Relaxed structures: P-3m1 SiTe2(10-10) on P-1 HfZrO4(101) [baddeleyite (-101)]

4 cells of SiTe2(10-10) on 3 of HfZrO4(101), with [0001] along [10-1]; the film is strained by +2.9% and −0.7% in the plane and −1.2% along its normal. The learned potential PET-MAD placed the film on the substrate, for up to three pairs of terminations. DFT then relaxed up to 6 Å on each side of the interface, with the rest of the substrate held and the rest of the film rigid, and the same atoms of each slab alone.

The interface (30 Hf, 120 O, 16 Si, 32 Te and 30 Zr atoms), relaxed in r2SCAN+rVV10:
228
Lattice="0.001 6.738 0 -15.5807 0 0 0 0 48" pbc="T T F"
O -10.732 0.855 7.032
O -5.539 0.855 7.032
O -0.345 0.855 7.032
O -11.562 3.836 7.954
O -6.369 3.836 7.954
O -1.175 3.836 7.954
Zr -10.504 5.802 7.976
Zr -5.311 5.802 7.976
Zr -0.117 5.802 7.976
O -14.284 4.189 8.17
O -9.09 4.189 8.17
O -3.897 4.189 8.17
Zr -15.431 2.324 8.355
Zr -10.237 2.324 8.355
Zr -5.044 2.324 8.355
O -14.566 0.339 9.02
O -9.373 0.339 9.02
O -4.179 0.339 9.02
O -12.019 6.022 9.209
O -6.826 6.022 9.209
O -1.632 6.022 9.209
Hf -12.77 4.038 9.652
Hf -7.577 4.038 9.652
Hf -2.383 4.038 9.652
O -11.665 2.04 9.861
O -6.472 2.04 9.861
O -1.278 2.04 9.861
O -14.171 2.516 10.19
O -8.978 2.516 10.19
O -3.784 2.516 10.19
Hf -13.134 0.568 10.403
Hf -7.94 0.568 10.403
Hf -2.746 0.568 10.403
O -13.795 5.343 10.93
O -8.601 5.343 10.93
O -3.408 5.343 10.93
O -11.218 4.213 11.121
O -6.024 4.213 11.121
O -0.831 4.213 11.121
Zr -10.557 2.322 11.787
Zr -5.363 2.322 11.787
Zr -0.17 2.322 11.787
O -11.595 0.323 11.937
O -6.402 0.323 11.937
O -1.208 0.323 11.937
O -14.259 0.786 12.186
O -9.065 0.786 12.186
O -3.871 0.786 12.186
Zr -15.313 5.521 12.291
Zr -10.12 5.521 12.291
Zr -4.926 5.521 12.291
O -14.664 3.595 12.963
O -9.47 3.595 12.963
O -4.277 3.595 12.963
O -12.077 2.486 13.153
O -6.883 2.486 13.153
O -1.69 2.486 13.153
Hf -12.727 0.533 13.765
Hf -7.534 0.533 13.765
Hf -2.34 0.533 13.765
O -11.692 5.287 13.913
O -6.499 5.287 13.913
O -1.305 5.287 13.913
O -14.185 5.774 14.168
O -8.991 5.774 14.168
O -3.798 5.774 14.168
Hf -13.151 3.79 14.316
Hf -7.957 3.79 14.316
Hf -2.764 3.79 14.316
O -13.801 1.837 14.927
O -8.608 1.837 14.927
O -3.414 1.837 14.927
O -11.214 0.728 15.118
O -6.02 0.728 15.118
O -0.827 0.728 15.118
Zr -10.567 5.521 15.763
Zr -5.374 5.521 15.763
Zr -0.18 5.521 15.763
O -11.621 3.54 15.903
O -6.427 3.54 15.903
O -1.234 3.54 15.903
O -14.269 4.016 16.146
O -9.076 4.016 16.146
O -3.882 4.016 16.146
Zr -15.323 2.035 16.286
Zr -10.129 2.035 16.286
Zr -4.936 2.035 16.286
O -14.677 0.089 16.931
O -9.484 0.089 16.931
O -4.29 0.089 16.931
O -12.089 5.718 17.122
O -6.896 5.718 17.122
O -1.702 5.718 17.122
Hf -12.74 3.766 17.733
Hf -7.546 3.766 17.733
Hf -2.352 3.766 17.733
O -11.705 1.782 17.881
O -6.512 1.782 17.881
O -1.318 1.782 17.881
O -14.198 2.268 18.136
O -9.005 2.268 18.136
O -3.811 2.268 18.136
Hf -13.164 0.285 18.284
Hf -7.97 0.285 18.284
Hf -2.777 0.285 18.284
O -13.814 5.07 18.895
O -8.62 5.07 18.895
O -3.426 5.07 18.895
O -11.226 3.961 19.086
O -6.033 3.961 19.086
O -0.839 3.961 19.086
Zr -10.581 2.016 19.731
Zr -5.387 2.016 19.731
Zr -0.193 2.016 19.731
O -11.634 0.034 19.871
O -6.441 0.034 19.871
O -1.247 0.034 19.871
O -14.283 0.511 20.114
O -9.089 0.511 20.114
O -3.895 0.511 20.114
Zr -15.335 5.267 20.254
Zr -10.142 5.267 20.254
Zr -4.948 5.267 20.254
O -14.69 3.322 20.899
O -9.496 3.322 20.899
O -4.302 3.322 20.899
O -12.102 2.213 21.09
O -6.909 2.213 21.09
O -1.715 2.213 21.09
Hf -12.742 0.267 21.715
Hf -7.57 0.277 21.72
Hf -2.388 0.274 21.732
O -11.735 5.019 21.823
O -6.521 5.001 21.838
O -1.322 5.021 21.871
O -14.24 5.5 22.144
O -9.017 5.495 22.091
O -3.813 5.49 22.09
Hf -2.806 3.497 22.225
Hf -13.167 3.505 22.25
Hf -7.986 3.493 22.267
O -13.866 1.569 22.845
O -8.642 1.577 22.871
O -3.438 1.587 22.889
O -6.012 0.427 23.034
O -11.272 0.457 23.086
O -0.966 0.395 23.233
Zr -10.572 5.246 23.649
Zr -5.4 5.231 23.672
Zr -0.206 5.249 23.708
O -11.647 3.303 23.814
O -6.425 3.295 23.838
O -1.21 3.289 23.817
O -14.267 3.759 24.139
O -9.085 3.767 24.127
O -3.846 3.769 24.128
Zr -15.29 1.735 24.312
Zr -5.075 1.74 24.319
Zr -10.186 1.787 24.353
O -14.626 6.502 24.842
O -4.205 6.478 24.843
O -9.443 6.552 24.782
O -11.936 5.451 25.121
O -6.823 5.45 25.072
O -1.643 5.29 25.443
Hf -2.362 3.344 25.515
O -6.549 1.438 25.693
Hf -12.852 3.485 25.657
Hf -7.651 3.513 25.738
O -11.729 1.621 25.832
O -1.312 1.605 25.778
O -14.187 1.96 26.014
O -8.98 1.998 26.031
O -3.793 2.005 26.012
Hf -13.108 0.001 26.136
Hf -8.027 0.011 26.112
Hf -2.742 0.19 26.064
O -13.477 4.871 26.935
O -8.403 4.912 26.909
O -3.168 6.375 27.903
Te -5.746 3.059 28.105
Te -1.977 3.332 28.663
Te -13.279 0.882 28.999
Te -8.957 0.876 28.982
Si -3.169 5.523 29.269
Si -11.115 2.378 29.365
Si -6.836 4.218 29.971
Si -0.026 4.39 30.144
Te -13.18 5.112 30.217
Te -9.186 5.169 30.294
Te -5.255 6.071 30.639
Te -1.405 6.341 30.926
Te -7.18 2.512 31.904
Te -15.229 2.569 31.923
Te -11.216 2.184 32.022
Te -3.463 2.596 32.048
Si -13.235 3.955 33.218
Si -9.351 3.953 33.196
Si -5.387 3.919 33.287
Si -1.628 3.958 33.309
Te -15.249 5.586 34.239
Te -11.354 5.586 34.239
Te -7.458 5.586 34.239
Te -3.563 5.586 34.239
Te -13.3 2.383 35.332
Te -9.405 2.383 35.332
Te -5.51 2.383 35.332
Te -1.615 2.383 35.332
Si -15.174 3.929 36.406
Si -11.279 3.929 36.406
Si -7.384 3.929 36.406
Si -3.489 3.929 36.406
Te -13.416 5.735 37.405
Te -9.521 5.735 37.405
Te -5.626 5.735 37.405
Te -1.731 5.735 37.405
Te -14.78 2.396 38.647
Te -10.884 2.396 38.647
Te -6.989 2.396 38.647
Te -3.094 2.396 38.647
Si -14.037 4.61 39.598
Si -10.142 4.61 39.598
Si -6.247 4.61 39.598
Si -2.352 4.61 39.598
Te -12.094 5.276 41.103
Te -8.199 5.276 41.103
Te -4.304 5.276 41.103
Te -0.409 5.276 41.103

The strained slab of P-3m1 SiTe2(10-10) alone (16 Si and 32 Te atoms), relaxed in r2SCAN+rVV10:
48
Lattice="0.001 6.738 0 -15.5807 0 0 0 0 25.92" pbc="T T F"
Te -2.95 4.342 6.437
Te -13.494 3.239 6.63
Te -6.2 2.479 6.663
Te -10.012 1.578 6.763
Si -11.374 3.282 8.022
Te -1.229 5.84 7.95
Si -8.245 2.842 8.06
Si -4.644 3.773 8.191
Te -9.516 5.039 8.302
Si -14.926 4.269 8.438
Te -5.881 5.637 9.289
Te -13.39 5.877 9.543
Te -3.805 2.416 10.182
Te -15.516 2.492 10.161
Te -7.722 2.13 10.449
Te -11.675 2.325 10.37
Si -9.59 3.844 11.502
Si -5.729 4.039 11.473
Si -13.474 4.053 11.529
Si -1.824 3.906 11.562
Te -15.494 5.542 12.553
Te -11.599 5.542 12.553
Te -7.704 5.542 12.553
Te -3.809 5.542 12.553
Te -13.546 2.339 13.647
Te -9.65 2.339 13.647
Te -5.755 2.339 13.647
Te -1.86 2.339 13.647
Si -15.419 3.885 14.721
Si -11.524 3.885 14.721
Si -7.629 3.885 14.721
Si -3.734 3.885 14.721
Te -13.662 5.691 15.72
Te -9.766 5.691 15.72
Te -5.871 5.691 15.72
Te -1.976 5.691 15.72
Te -15.025 2.352 16.961
Te -11.13 2.352 16.961
Te -7.234 2.352 16.961
Te -3.339 2.352 16.961
Si -14.282 4.566 17.913
Si -10.387 4.566 17.913
Si -6.492 4.566 17.913
Si -2.597 4.566 17.913
Te -12.34 5.232 19.418
Te -8.444 5.232 19.418
Te -4.549 5.232 19.418
Te -0.654 5.232 19.418

The interface (30 Hf, 120 O, 16 Si, 32 Te and 30 Zr atoms), relaxed in r2SCAN+rVV10:
228
Lattice="0.001 6.738 0 -15.5807 0 0 0 0 48" pbc="T T F"
O -12.523 5.844 6.793
O -7.329 5.844 6.793
O -2.135 5.844 6.793
O -11.714 2.094 7.694
O -6.52 2.094 7.694
O -1.327 2.094 7.694
Hf -12.764 4.057 7.721
Hf -7.571 4.057 7.721
Hf -2.377 4.057 7.721
O -14.162 2.438 7.9
O -8.968 2.438 7.9
O -3.774 2.438 7.9
Hf -13.022 0.579 8.103
Hf -7.829 0.579 8.103
Hf -2.635 0.579 8.103
O -13.919 5.322 8.733
O -8.725 5.322 8.733
O -3.532 5.322 8.733
O -11.277 4.267 8.963
O -6.083 4.267 8.963
O -0.889 4.267 8.963
Zr -10.499 2.293 9.397
Zr -5.305 2.293 9.397
Zr -0.112 2.293 9.397
O -11.627 0.296 9.607
O -6.433 0.296 9.607
O -1.24 0.296 9.607
O -14.265 0.764 9.923
O -9.071 0.764 9.923
O -3.878 0.764 9.923
Zr -15.325 5.556 10.147
Zr -10.131 5.556 10.147
Zr -4.938 5.556 10.147
O -14.655 3.598 10.683
O -9.462 3.598 10.683
O -4.268 3.598 10.683
O -12.056 2.464 10.886
O -6.862 2.464 10.886
O -1.669 2.464 10.886
Hf -12.726 0.568 11.512
Hf -7.533 0.568 11.512
Hf -2.339 0.568 11.512
O -11.705 5.305 11.675
O -6.512 5.305 11.675
O -1.318 5.305 11.675
O -14.192 5.781 11.94
O -8.998 5.781 11.94
O -3.805 5.781 11.94
Hf -13.147 3.766 12.045
Hf -7.953 3.766 12.045
Hf -2.759 3.766 12.045
O -13.801 1.837 12.687
O -8.608 1.837 12.687
O -3.414 1.837 12.687
O -11.214 0.728 12.877
O -6.02 0.728 12.877
O -0.827 0.728 12.877
Zr -10.567 5.521 13.523
Zr -5.374 5.521 13.523
Zr -0.18 5.521 13.523
O -11.621 3.54 13.662
O -6.427 3.54 13.662
O -1.234 3.54 13.662
O -14.269 4.016 13.905
O -9.076 4.016 13.905
O -3.882 4.016 13.905
Zr -15.323 2.035 14.045
Zr -10.129 2.035 14.045
Zr -4.936 2.035 14.045
O -14.677 0.089 14.69
O -9.484 0.089 14.69
O -4.29 0.089 14.69
O -12.089 5.718 14.881
O -6.896 5.718 14.881
O -1.702 5.718 14.881
Hf -12.74 3.766 15.492
Hf -7.546 3.766 15.492
Hf -2.352 3.766 15.492
O -11.705 1.782 15.64
O -6.512 1.782 15.64
O -1.318 1.782 15.64
O -14.198 2.268 15.895
O -9.005 2.268 15.895
O -3.811 2.268 15.895
Hf -13.164 0.285 16.043
Hf -7.97 0.285 16.043
Hf -2.777 0.285 16.043
O -13.814 5.07 16.655
O -8.62 5.07 16.655
O -3.426 5.07 16.655
O -11.226 3.961 16.845
O -6.033 3.961 16.845
O -0.839 3.961 16.845
Zr -10.581 2.016 17.491
Zr -5.387 2.016 17.491
Zr -0.193 2.016 17.491
O -11.634 0.034 17.63
O -6.441 0.034 17.63
O -1.247 0.034 17.63
O -14.283 0.511 17.873
O -9.089 0.511 17.873
O -3.895 0.511 17.873
Zr -15.335 5.267 18.013
Zr -10.142 5.267 18.013
Zr -4.948 5.267 18.013
O -14.69 3.322 18.658
O -9.496 3.322 18.658
O -4.302 3.322 18.658
O -12.102 2.213 18.849
O -6.909 2.213 18.849
O -1.715 2.213 18.849
Hf -12.753 0.261 19.461
Hf -7.559 0.261 19.461
Hf -2.366 0.261 19.461
O -11.718 5.015 19.608
O -6.524 5.015 19.608
O -1.331 5.015 19.608
O -14.211 5.501 19.863
O -9.017 5.501 19.863
O -3.823 5.501 19.863
Hf -13.176 3.517 20.011
Hf -7.983 3.517 20.011
Hf -2.789 3.517 20.011
O -13.827 1.565 20.623
O -8.633 1.565 20.623
O -3.44 1.565 20.623
O -11.24 0.456 20.814
O -6.046 0.456 20.814
O -0.852 0.456 20.814
Zr -10.591 5.258 21.47
Zr -5.397 5.258 21.482
Zr -0.205 5.264 21.482
O -11.639 3.265 21.58
O -6.445 3.255 21.574
O -1.254 3.267 21.588
O -14.304 3.734 21.845
O -9.116 3.727 21.841
O -3.917 3.73 21.849
Zr -15.352 1.738 21.987
Zr -10.162 1.736 21.977
Zr -4.96 1.73 21.983
O -14.701 6.567 22.659
O -9.526 6.562 22.663
O -4.327 6.552 22.68
O -12.12 5.448 22.814
O -1.742 5.446 22.834
O -6.975 5.45 22.778
Hf -12.762 3.498 23.382
Hf -7.573 3.488 23.368
Hf -2.382 3.485 23.392
O -6.569 1.516 23.568
O -1.345 1.538 23.583
O -11.732 1.552 23.575
O -14.23 2.021 23.888
O -9.043 2.003 23.889
O -3.842 1.998 23.893
Hf -13.132 0.019 24.085
Hf -2.742 0.009 24.115
Hf -7.969 6.729 24.072
O -6.016 3.729 24.602
O -8.663 4.742 24.598
O -13.839 4.77 24.586
O -0.912 3.712 24.747
O -3.449 4.744 24.651
O -11.296 3.725 24.76
Zr -10.47 1.712 25.393
Zr -5.332 1.676 25.364
Zr -0.079 1.74 25.416
O -6.438 6.548 25.549
O -11.604 6.601 25.554
O -1.229 6.607 25.587
O -14.329 0.23 25.766
O -9.145 0.202 25.792
O -3.979 0.218 25.783
Zr -15.381 5.03 25.806
Zr -10.2 5.016 25.838
Zr -5.037 5.016 25.808
O -9.922 3.123 26.743
O -15.131 3.165 26.747
O -5.107 3.067 26.78
Te -7.813 4.043 28.496
Te -3.768 4.337 28.565
Te -11.7 4.312 28.702
Te -0.012 5.321 28.817
Te -1.097 0.993 29.594
Si -5.911 5.035 29.859
Si -9.613 5.011 30.046
Si -3.026 6.217 30.132
Si -13.426 5.468 30.172
Te -5.241 0.712 30.315
Te -8.818 0.513 30.854
Te -12.655 0.863 31.069
Te -2.421 4.504 31.992
Te -6.212 4.095 32.211
Te -14.157 4.168 32.232
Te -10.195 4.031 32.312
Si -12.249 5.905 33.287
Si -8.387 5.875 33.26
Si -4.471 5.796 33.428
Si -0.557 5.825 33.431
Te -14.222 0.695 34.363
Te -10.327 0.695 34.363
Te -6.432 0.695 34.363
Te -2.537 0.695 34.363
Te -12.273 4.229 35.457
Te -8.378 4.229 35.457
Te -4.483 4.229 35.457
Te -0.587 4.229 35.457
Si -14.147 5.776 36.531
Si -10.251 5.776 36.531
Si -6.356 5.776 36.531
Si -2.461 5.776 36.531
Te -12.39 0.844 37.529
Te -8.495 0.844 37.529
Te -4.599 0.844 37.529
Te -0.704 0.844 37.529
Te -13.752 4.242 38.771
Te -9.857 4.242 38.771
Te -5.962 4.242 38.771
Te -2.067 4.242 38.771
Si -13.01 6.457 39.723
Si -9.114 6.457 39.723
Si -5.219 6.457 39.723
Si -1.324 6.457 39.723
Te -14.963 0.385 41.228
Te -11.068 0.385 41.228
Te -7.173 0.385 41.228
Te -3.278 0.385 41.228
